Relaxed structures: amorphous Ta52Nb28Ba20 oxide

A learned potential made each cell by melting and quenching, and DFT then relaxed it at 0 K.

A cell of the glass, with its volume free (Ba6Nb9O71Ta17), relaxed in r2SCAN+rVV10:
103
Lattice="11.5751 0 0 0 11.5751 0 0 0 11.5751" pbc="T T T"
O 4.053 3.23 0.062
O 6.431 3.678 0.101
O 0.132 0.216 0.187
Nb 7.697 1.707 0.257
Ba 10.125 4.621 0.524
O 6.726 9.538 0.682
Ta 7.678 7.994 0.889
Nb 10.38 10.764 0.942
O 8.581 0.243 1.041
O 0.034 6.652 1.042
O 1.325 3.712 1.138
O 0.064 9.345 1.471
Ta 5.225 3.56 1.651
O 9.171 9.112 1.651
Ba 2.752 7.098 2.042
O 7.12 2.438 2.063
O 3.654 4.623 2.07
O 8.971 6.716 2.089
Nb 10.725 7.786 2.099
O 6.481 7.168 2.188
O 4.513 1.977 2.408
O 9.946 2.694 2.479
O 4.107 9.277 2.676
O 10.797 11.509 2.761
Ta 2.144 3.58 2.91
O 5.989 4.761 3.071
Ba 7.277 10.368 3.269
O 1.33 1.934 3.39
Ta 8.491 2.722 3.493
Ta 7.488 6.242 3.537
O 8.616 4.726 3.571
O 1.218 4.881 3.68
O 11.465 7.446 3.754
Ta 0.441 0.317 4.081
O 5.082 11.413 4.096
O 8.352 0.918 4.167
O 2.384 11.302 4.233
O 3.586 3.364 4.335
Ta 3.663 9.874 4.314
Ta 4.576 1.594 4.403
O 8.039 7.799 4.501
O 2.324 8.536 4.671
O 6.066 2.657 4.752
O 0.142 10.077 4.914
O 3.923 5.932 4.99
Ta 5.261 4.539 5.071
O 10.948 1.167 5.288
O 6.762 5.648 5.336
O 9 2.942 5.402
Ba 10.796 4.885 5.351
Nb 0.54 8.355 5.473
O 8.63 10.346 5.554
O 4.926 9.323 5.684
O 1.243 6.425 6.033
Nb 9.018 1.106 6.05
O 3.785 1.368 6.115
O 10.269 7.68 6.062
Ta 8.661 8.681 6.247
Ta 2.774 5.508 6.496
O 7.105 0.855 6.662
O 2.102 3.747 6.799
O 4.65 4.096 6.777
O 6.989 8.211 7.07
O 9.962 0.028 7.285
O 0.905 8.746 7.264
O 11.068 3.483 7.391
Ta 3.185 2.372 7.632
Nb 5.37 9.265 7.578
O 3.432 9.781 7.839
O 8.761 2.166 7.878
O 3.312 6.334 8.011
O 9.212 9.207 8.097
O 1.903 1.245 8.304
O 5.974 10.773 8.389
Nb 6.986 1.295 8.468
O 4.887 1.819 8.59
Ba 7.425 5.951 8.701
Ta 1.873 9.401 8.77
Ta 10.249 3.067 8.906
O 6.852 3.208 9.015
O 5.099 8.048 9.014
Nb 9.817 10.741 8.968
O 0.196 10.447 9.068
O 3.273 3.503 9.287
O 9.482 4.664 9.438
O 8.195 0.21 9.462
O 10.858 1.164 9.464
O 5.159 5.232 9.831
O 2.248 7.953 9.812
Ta 5.188 3.308 10.011
Ta 3.846 6.731 10.026
Nb 1.041 0.598 10.06
O 0.341 3.592 10.12
O 2.334 10.727 10.175
O 6.176 1.3 10.727
O 9.807 10.122 10.826
Ta 2.012 3.685 10.938
O 2.592 5.523 10.894
O 7.925 7.089 10.927
O 2.185 1.728 10.968
O 9.012 2.52 10.968
Ba 4.806 10.379 10.972
O 4.328 7.602 11.545

A cell of the glass, with its volume free (Ba7Nb8O67Ta16), relaxed in r2SCAN+rVV10:
98
Lattice="11.2546 0 0 0 11.2546 0 0 0 11.2546" pbc="T T T"
O 6.007 5.685 0.089
O 0.779 7.298 0.084
Ta 2.795 0.115 0.178
O 4.837 10.803 0.168
Ta 1.709 5.438 0.254
Ta 4.464 3.041 0.705
Nb 8.062 5.109 0.681
O 10.215 9.255 1.068
O 3.16 1.758 1.226
O 1.137 0.029 1.432
O 7.834 3.391 1.363
Ta 7.598 1.242 1.474
O 5.754 1.673 1.47
O 3.336 6.368 1.459
O 7.168 10.632 1.527
O 9.62 0.665 1.572
O 9.789 5.165 1.612
Nb 5.158 6.353 1.611
O 5.503 8.29 1.79
O 1.143 4.509 1.888
Nb 5.324 10.132 2.024
O 4.841 4.215 2.095
O 3.466 10.486 2.08
O 7.258 5.997 2.165
Nb 10.904 10.72 2.241
Ba 8.692 7.915 2.921
Ta 10.885 4.727 3.192
O 7.778 1.527 3.331
O 9.906 3.014 3.366
O 0.73 6.439 3.54
O 0.106 9.153 3.467
O 5.205 6.273 3.605
O 5.629 10.699 3.784
O 10.952 0.448 3.939
Ba 6.87 4.114 3.959
Ba 3.024 4.847 4.078
Ba 2.784 0.728 4.172
O 9.658 5.633 4.347
Ta 9.396 1.536 4.44
O 3.034 7.518 4.548
Ta 1.16 7.977 4.547
O 0.736 3.843 4.603
O 6.642 8.421 4.559
Ta 4.948 7.555 5.02
O 8.531 10.894 4.976
O 4.732 2.794 5.318
O 9.061 8.009 5.421
Ta 6.821 10.211 5.401
O 1.879 9.671 5.55
O 7.985 2.482 5.561
O 4.637 9.339 5.883
O 0.228 7.378 6.048
O 6.154 0.522 6.141
O 10.29 2.203 6.071
O 5.095 6.355 6.311
Nb 9.568 6.51 6.25
O 1.794 1.806 6.352
O 8.121 5.158 6.436
Ta 0.929 3.516 6.559
O 2.295 4.682 6.671
Nb 5.211 2.017 6.889
Ta 8.879 3.439 6.918
O 3.78 0.441 6.995
O 10.511 4.588 6.975
Ta 3.131 9.822 7.048
O 7.314 9.426 7.139
Ba 10.552 9.861 7.09
O 6.615 3.263 7.67
O 9.137 7.298 7.936
O 2.542 8.185 7.904
O 1.675 10.807 8.012
O 3.831 2.663 8.063
Ta 2.312 1.382 8.359
O 8.982 2.46 8.523
O 0.953 2.743 8.451
Ba 4.559 5.274 8.621
O 4.473 9.641 8.554
O 6.256 0.988 8.707
Ta 7.628 8.365 8.691
O 6.46 7.047 8.814
O 0.181 8.316 9.164
Nb 7.222 2.675 9.518
O 9.248 9.275 9.638
Ta 5.443 10.793 9.587
Ta 1.961 8.095 9.729
O 3.732 0.737 9.756
O 6.788 9.575 9.996
O 8.05 4.282 10.129
O 2.809 6.475 10.07
O 1.471 0.952 10.263
O 5.572 3.092 10.388
O 0.449 4.756 10.449
Ba 10.709 2.488 10.701
O 7.932 1.451 10.789
Nb 10.221 8.155 10.773
O 2.479 9.553 10.779
O 3.121 4.106 11.119
O 8.914 6.906 11.095

A cell of the glass, with its volume free (Ba6Nb9O71Ta17), relaxed in r2SCAN+rVV10:
103
Lattice="11.5577 0 0 0 11.5577 0 0 0 11.5577" pbc="T T T"
O 1.825 1.195 0.348
O 6.671 6.219 0.321
O 3.373 10.092 0.33
O 0.108 3.222 0.396
Ta 0.515 7.79 0.502
O 10.384 8.751 0.716
Ta 5.987 1.355 1.041
O 0.231 5.942 1.012
O 4.137 1.057 1.122
O 9.036 3.298 1.162
Ta 10.516 4.554 1.432
Nb 6.046 7.514 1.61
O 6.869 11.487 1.729
O 2.717 4.595 1.801
O 7.793 8.386 1.932
O 4.239 6.916 1.975
O 1.128 8.194 2.239
O 9.407 5.864 2.313
O 6.165 2.62 2.411
O 5.485 9.255 2.464
Ba 1.863 2.306 2.766
O 0.377 11.337 2.833
Ba 2.967 10.103 2.93
O 11.052 3.738 3.016
Ta 3.432 5.64 3.106
O 6.697 6.394 3.074
O 8.92 10.474 3.138
Nb 7.03 10.121 3.244
O 9.434 1.551 3.325
Ta 8.686 7.265 3.343
O 10.314 8.164 3.646
O 4.437 4.167 3.839
Ta 10.386 11.511 3.75
O 8.16 3.799 4.034
O 1.841 6.164 4.014
Nb 0.589 7.661 4.145
O 3.54 0.868 4.204
Nb 6.211 3.484 4.19
Nb 9.8 3.06 4.495
O 7.334 8.624 4.467
O 6.328 11.243 4.541
O 4.536 6.774 4.637
O 1.565 8.961 4.827
O 11.252 1.47 4.956
O 8.432 6.52 5.063
Nb 6.337 6.718 5.211
O 5.94 2.142 5.345
Ta 4.677 0.34 5.513
O 10.94 4.263 5.486
O 10.449 10.719 5.548
O 6.293 4.839 5.638
O 4.121 10.187 5.685
O 11.397 6.993 5.762
O 8.969 2.534 6.258
Nb 0.026 0.418 6.58
Ba 3.374 7.95 6.711
O 1.491 1.589 6.773
O 6.166 7.56 6.77
Ta 11.227 5.48 6.952
Ba 8.615 8.833 6.958
O 4.169 1.154 7.212
O 1.142 10.514 7.17
O 1.274 5.618 7.719
Ba 5.809 3.446 7.864
O 3.245 3.734 7.884
O 9.911 6.584 7.933
O 10.541 0.986 7.997
O 10.531 3.941 8.04
Ta 9.305 2.54 8.095
Ta 2.693 2.074 8.205
O 6.795 10.119 8.445
O 7.667 1.29 8.506
O 8.098 3.792 9.04
O 2.062 8.399 8.961
O 10.781 9.929 8.952
Nb 1.197 10.024 9.014
O 7.497 6.45 9.188
O 4.486 7.56 9.165
O 1.159 2.697 9.409
O 3.406 10.372 9.46
Ta 7.027 11.446 9.604
O 1.562 0.289 9.679
O 3.754 1.788 9.827
Nb 9.5 6.671 9.764
O 5.043 4.991 9.933
Ta 5.911 6.57 10.123
O 8.998 8.411 10.065
O 9.849 2.3 10.196
Ba 2.211 5.042 10.187
O 11.262 6.947 10.325
Ta 3.562 8.689 10.475
O 8.445 10.904 10.686
O 5.499 0.125 10.768
Ta 0.318 1.708 10.818
Ta 10.168 9.961 10.799
Ta 8.497 3.378 10.919
O 0.701 9.497 10.91
Ta 3.34 0.278 10.957
O 9.388 5.15 11.07
O 6.915 2.329 11.189
O 10.849 0.147 11.261
O 5.288 8.21 11.345
O 2.369 7.501 11.373

A cell of the glass, with its volume free (Ba6Nb9O66Ta15), relaxed in r2SCAN+rVV10:
96
Lattice="11.3029 0 0 0 11.3029 0 0 0 11.3029" pbc="T T T"
O 8.203 2.826 0.079
Nb 6.599 10.242 0.115
O 2.37 3.369 0.173
Ta 10.618 6.212 0.282
O 0.118 10.036 0.34
O 3.109 10.068 0.386
Ba 6.828 4.98 0.724
O 8.604 10.725 0.914
Nb 1.627 8.836 1.048
O 11.024 4.64 1.065
O 0.4 7.431 1.395
O 3.02 7.509 1.408
O 7.213 8.576 1.383
O 5.45 10.682 1.524
O 4.777 3.735 1.608
O 3.164 1.303 1.857
Ba 10.162 2.121 1.934
O 9.277 6.655 1.898
Ta 3.077 3.294 1.955
Nb 3.683 10.908 2.294
O 2.081 9.778 2.641
O 2.59 5.074 2.655
Nb 8.233 7.955 2.748
O 1.195 2.878 3.132
Ta 3.223 6.809 3.162
O 9.736 9.02 3.288
O 0.01 0.19 3.371
O 8.869 4.106 3.361
O 7.043 6.417 3.473
O 4.595 8.169 3.518
Ba 11.29 5.491 3.612
O 3.643 2.866 3.993
O 4.231 11.001 3.999
O 8.71 0.423 4.206
O 1.839 7.339 4.182
Nb 10.114 10.617 4.3
O 7.274 8.784 4.364
O 6.225 3.813 4.478
Ta 7.795 4.879 4.581
O 4.446 5.901 4.57
Ta 1.724 2.517 4.921
Ta 5.869 7.648 4.861
Ba 6.356 0.608 5.216
O 9.203 6.402 5.184
Ta 4.443 4.046 5.269
O 2.094 0.867 5.5
Ba 2.447 9.626 5.661
O 0.042 2.862 5.782
O 2.54 4.032 5.905
O 6.58 6.329 6.14
O 10.953 10.34 6.103
O 5.17 8.809 6.17
O 8.442 4.196 6.261
O 4.96 2.534 6.457
Ta 9.275 5.84 6.998
O 4.75 4.867 7.136
O 9.72 1.231 7.152
O 10.87 4.927 7.228
O 1.121 7.681 7.493
O 6.536 10.849 7.557
Ta 10.785 2.938 7.656
Nb 10.803 11.18 7.813
O 3.736 10.018 7.989
O 7.029 8.046 8.061
Ta 5.624 9.402 8.066
Nb 5.926 6.212 8.175
O 9.807 7.305 8.207
O 0.641 1.372 8.252
Nb 5.036 3.185 8.289
Ba 2.312 5.511 8.283
O 7.903 5.717 8.357
O 4.535 7.363 8.375
O 1.177 10.122 8.648
O 6.6 2.252 8.782
O 9.292 3.123 8.817
O 10.131 9.655 8.781
O 3.387 2.9 8.933
O 0.731 3.603 9.02
Ta 0.27 8.199 8.981
O 5.529 4.704 9.395
O 9.508 0.481 9.746
Nb 8.27 7.401 9.662
Ta 2.92 10.132 9.713
Ta 8.165 1.923 9.835
O 2.69 0.639 9.936
O 0.399 6.462 9.976
O 5.174 9.738 10.039
Ta 1.598 2.251 10.128
O 6.577 6.878 10.198
O 7.887 9.333 10.155
O 1.882 8.479 10.27
O 6.883 0.553 10.667
O 8.954 5.864 10.668
O 9.914 8.152 10.732
Ta 9.706 10.15 10.859
O 0.251 1.629 11.111

A cell of the glass, with its volume free (Ba6Nb9O71Ta17), relaxed in r2SCAN+rVV10:
103
Lattice="11.567 0 0 0 11.567 0 0 0 11.567" pbc="T T T"
O 4.658 2.249 0.124
O 2.761 4.608 0.065
O 5.6 8.09 0.115
O 8.521 7.688 0.337
Ta 7.186 9.053 0.323
Ta 6.103 0.939 0.507
Nb 2.725 2.771 0.605
O 0.819 2.947 0.719
Ta 2.284 6.362 0.655
O 2.947 8.216 0.72
O 2.456 0.808 0.805
O 0.473 6.464 0.812
Ta 2.588 10.54 0.856
O 9.619 10.547 0.851
O 9.588 2.743 0.999
Ta 10.243 7.351 1.098
O 0.511 10.436 1.457
O 4.979 0.047 1.619
O 7.242 1.61 1.809
O 9.823 5.654 1.826
O 7.068 9.119 2.21
O 3.257 3.245 2.336
O 2.977 5.967 2.384
O 10.203 8.491 2.54
O 2.839 10.05 2.73
Ta 10.454 10.743 2.67
O 10.285 1.005 2.838
Ta 8.787 2.455 2.838
Ba 4.762 7.886 3.132
O 7.873 4.112 3.241
O 8.043 6.759 3.429
O 10.22 3.557 3.707
Ta 9.392 5.332 3.684
O 8.87 10.419 3.687
Nb 3.488 4.539 3.791
Ba 6.34 11.413 3.814
Ta 8.201 8.579 3.94
O 5.062 5.322 4.004
O 0.187 10.611 4.103
O 11.168 6.086 4.205
O 1.477 8.17 4.313
O 8.159 1.652 4.387
Ta 2.005 10.149 4.46
O 2.509 0.443 4.744
O 6.682 8.897 4.883
O 3.862 3.028 4.969
O 2.185 5.256 4.998
O 3.752 9.385 5.165
Ta 0.964 6.717 5.318
O 9.388 8.196 5.344
Ba 11.139 1.862 5.404
Ba 6.624 3.514 5.622
O 8.981 5.555 5.69
O 5.306 0.874 5.847
Ta 3.334 1.535 6.09
O 1.613 9.953 6.482
O 2.53 7.323 6.746
O 11.337 7.182 6.75
O 10.254 11.4 6.751
O 1.762 2.073 6.895
Nb 9.442 7.005 6.858
O 0.176 4.496 7.012
Nb 3.164 9.049 7
O 4.962 5.3 7.051
O 3.575 11.474 7.279
O 9.47 2.844 7.468
O 7.304 6.897 7.496
O 5.218 9.562 7.47
Nb 5.573 0.069 7.593
O 7.332 10.611 7.581
O 6.858 1.587 7.655
O 4.28 2.496 7.754
O 8.921 8.735 7.805
Nb 6.862 8.683 8.135
Nb 9.356 10.709 8.081
O 7.263 4.192 8.299
Ta 10.516 4.192 8.334
Ba 2.451 4.745 8.268
Nb 5.981 5.577 8.447
O 9.749 5.901 8.482
Ba 1.531 0.266 8.823
Ta 8.042 2.367 8.923
O 3.125 9.101 8.939
O 5.369 7.458 9.112
O 8.849 0.654 9.156
O 10.762 10.312 9.286
O 5.096 0.517 9.372
Nb 4.707 2.504 9.605
O 0.222 3.685 9.698
O 4.959 4.444 9.659
O 7.327 9.049 9.84
O 2.869 2.46 10.043
O 9.38 3.329 10.012
O 6.718 2.225 10.338
O 2.937 6.746 10.341
Ta 3.999 8.326 10.45
O 1.461 10.263 10.84
O 11.153 0.84 10.864
Ta 10.847 2.624 11.227
O 10.941 8.431 11.199
O 3.998 10.149 11.186
Ta 11.117 10.299 11.213
O 7.022 10.936 11.511

A cell of the glass, with its volume free (Ba7Nb8O67Ta16), relaxed in r2SCAN+rVV10:
98
Lattice="11.5267 0 0 0 11.5267 0 0 0 11.5267" pbc="T T T"
Ta 10.791 4.729 0.102
O 1.089 5.019 0.241
Nb 3.852 8.337 0.175
O 11.053 10.502 0.325
O 4.31 1.269 0.615
O 4.634 4.305 0.737
Ba 7.249 6.28 0.661
O 3.133 6.715 0.745
O 9.207 8.26 0.875
Ta 1.257 9.9 0.856
O 10.332 3.135 1.001
Ta 5.827 11.385 1.04
O 1.994 2.776 1.137
Ta 2.929 4.813 1.079
Ta 9.208 10.247 1.135
Ta 8.397 2.36 1.285
O 7.298 10.298 1.468
Nb 2.69 1.173 1.577
O 10.357 5.89 1.604
O 0.44 8.348 1.577
O 5.131 8.34 1.619
O 9.328 0.65 1.671
O 6.73 1.463 1.688
O 2.88 9.344 1.834
O 7.952 3.853 2.211
O 1.318 11.447 2.19
Ta 10.318 7.681 2.38
O 4.809 10.957 2.568
O 9.954 9.614 2.842
O 2.86 4.73 2.874
O 6.172 6.147 2.96
Ta 4.264 9.102 3.257
Ba 5.522 3.725 3.391
O 8.693 7.158 3.352
O 3.202 1.604 3.48
Ba 0.314 4.378 3.61
O 11.458 7.017 3.912
O 3.109 7.789 4.026
O 5.857 8.594 4.224
Ta 7.078 7.049 4.291
Ba 11.011 11.363 4.426
O 3.65 10.323 4.766
Nb 1.422 7.596 4.959
Ta 3.396 0.634 5.074
O 11.296 2.435 5.06
O 0.956 9.321 5.123
O 1.731 5.503 5.499
O 6.94 5.655 5.515
O 5.199 0.797 5.648
O 8.575 3.707 5.64
O 7.976 8.08 5.857
O 9.221 0.955 6.002
O 1.733 0.417 6.073
O 5.92 3.353 6.127
Nb 9.955 2.529 6.355
O 3.4 2.118 6.504
Ba 5.974 10.008 6.553
O 1.199 7.445 6.864
Ta 7.383 4.41 7.015
O 11.096 4.588 6.984
O 4.259 8.143 7.156
Nb 5.256 2.038 7.304
Ta 1.401 5.496 7.376
Ta 1.617 1.852 7.52
O 8.397 9.95 7.596
O 8.636 5.96 7.748
Ta 8.277 7.908 7.699
O 11.303 1.849 7.752
O 6.5 0.723 7.866
O 1.887 3.661 7.898
O 5.925 5.516 7.869
Ba 1.829 9.543 8.032
O 8.954 3.485 8.078
O 3.074 5.985 8.312
Ta 4.748 6.887 8.368
O 6.588 3.132 8.468
O 6.643 7.964 8.486
Ta 10.19 4.985 8.7
O 0.193 6.113 8.827
O 4.128 10.724 8.754
O 11.235 10.697 8.864
O 2.084 0.896 9.029
O 9.681 8.29 8.975
O 8.963 0.763 9.125
O 4.412 1.935 9.097
Nb 9.512 10.223 9.094
Nb 7.38 1.6 9.452
O 11.003 3.729 9.911
Nb 3.893 0.363 10.069
O 4.715 7.525 10.217
Ba 11.358 1.299 10.548
O 9.469 5.619 10.504
O 6.25 0.577 10.578
O 8.696 10.338 10.784
O 2.174 9.052 10.891
O 8.026 2.662 10.994
O 2.243 0.093 11.41
O 4.653 10.323 11.351
